Relaxed structures: β-Al0.25In0.25Ga1.5O3/β-Al0.5In0.5GaO3 on β-Al0.25In0.25Ga1.5O3(001)

Each layer is strained to the substrate's lattice, and an alloy is one ordered cell. In a superlattice, the layers' middles were held while the interfaces relaxed.

Bulk beta-Al0.5In0.5GaO3, strained in its (001) plane (Al0.5In0.5GaO3), relaxed in r2SCAN:
{"group": "P2/m", "cell": {"a": 5.925, "b": 3.07, "c": 12.38, "beta": 102.82}, "sites": [["Al", "2n", 0.2996, 0.5, 0.6476], ["Ga", "2m", 0.2068, 0, 0.4125], ["Ga", "2n", 0.1961, 0.5, 0.9009], ["In", "2m", 0.3312, 0, 0.1634], ["O", "2m", 0.1082, 0, 0.6522], ["O", "2m", 0.2547, 0, 0.9853], ["O", "2m", 0.4596, 0, 0.3423], ["O", "2n", 0.1008, 0.5, 0.1746], ["O", "2n", 0.2523, 0.5, 0.4962], ["O", "2n", 0.4037, 0.5, 0.8096]]}

A superlattice of the two layers (8 Al, 24 Ga, 8 In and 60 O atoms), relaxed in r2SCAN:
100
Lattice="12.38 0 0 0 3.07 0 5.7163 0 28.6671" pbc="T T T"
O 8.238 1.535 0.526
O 1.782 0 0.648
Ga 11.071 0 1.179
Ga 4.654 1.535 1.151
O 5.654 0 1.369
O 12.046 1.535 1.49
In 7.747 0 1.835
Al 1.491 1.535 1.761
O 3.316 1.535 2.427
O 9.803 0 2.585
O 1.342 0 3.153
O 7.623 1.535 3.345
Ga 3.207 0 3.827
Ga 9.611 1.535 4
O 5.155 0 4.129
O 11.511 1.535 4.31
Ga 6.142 1.535 4.456
Ga 12.483 0 4.575
O 2.884 1.535 4.987
O 9.281 0 5.152
O 6.764 1.535 6.149
O 12.885 0 6.379
Ga 3.29 1.535 6.775
Ga 9.753 0 6.937
O 4.266 0 7.057
O 10.739 1.535 7.196
In 6.372 0 7.487
Al 12.56 1.535 7.494
O 1.991 1.535 8.115
O 8.434 0 8.266
O 12.387 0 8.855
O 6.268 1.535 9.017
Ga 14.261 0 9.521
Ga 8.238 1.535 9.692
O 3.81 0 9.828
O 10.155 1.535 9.981
Ga 4.797 1.535 10.147
Ga 11.123 0 10.25
O 13.936 1.535 10.674
O 7.905 0 10.835
O 5.387 1.535 11.858
O 11.5 0 12.049
Ga 14.375 1.535 12.438
Ga 8.373 0 12.623
O 2.94 0 12.813
O 9.352 1.535 12.845
Al 11.158 1.535 13.146
In 5.062 0 13.213
O 13.013 1.535 13.697
O 7.108 0 13.996
O 10.942 0 14.505
O 5.066 1.535 14.758
In 13.006 0 15.225
Al 6.912 1.535 15.392
O 15.096 0 15.66
O 8.732 1.535 15.654
Ga 9.712 0 15.934
Ga 3.685 1.535 15.981
O 6.605 0 16.491
O 12.524 1.535 16.538
O 10.091 0 17.744
O 4.213 1.535 17.701
Ga 6.988 0 18.315
Ga 13.053 1.535 18.256
O 14.019 0 18.583
O 7.967 1.535 18.569
Al 9.779 1.535 18.843
In 16.123 0 19.025
O 11.648 1.535 19.444
O 5.789 0 19.767
O 9.588 0 20.234
O 16.109 1.535 20.557
In 11.634 0 20.976
Al 5.598 1.535 21.158
O 13.738 0 21.418
O 7.41 1.535 21.432
Ga 8.386 0 21.695
Ga 14.706 1.535 21.756
O 5.29 0 22.264
O 11.192 1.535 22.307
O 8.772 0 23.515
O 15.251 1.535 23.472
Ga 11.736 1.535 24.022
Ga 5.676 0 24.084
O 12.713 0 24.34
O 6.651 1.535 24.344
Al 8.465 1.535 24.625
In 14.813 0 24.801
O 10.336 1.535 25.226
O 16.866 0 25.548
O 8.271 0 26.006
O 14.81 1.535 26.326
In 10.308 0 26.768
Al 16.687 1.535 26.93
O 12.419 0 27.148
O 6.12 1.535 27.229
Ga 7.1 0 27.491
Ga 13.381 1.535 27.494
O 16.39 0 28.038
O 9.821 1.535 28.089
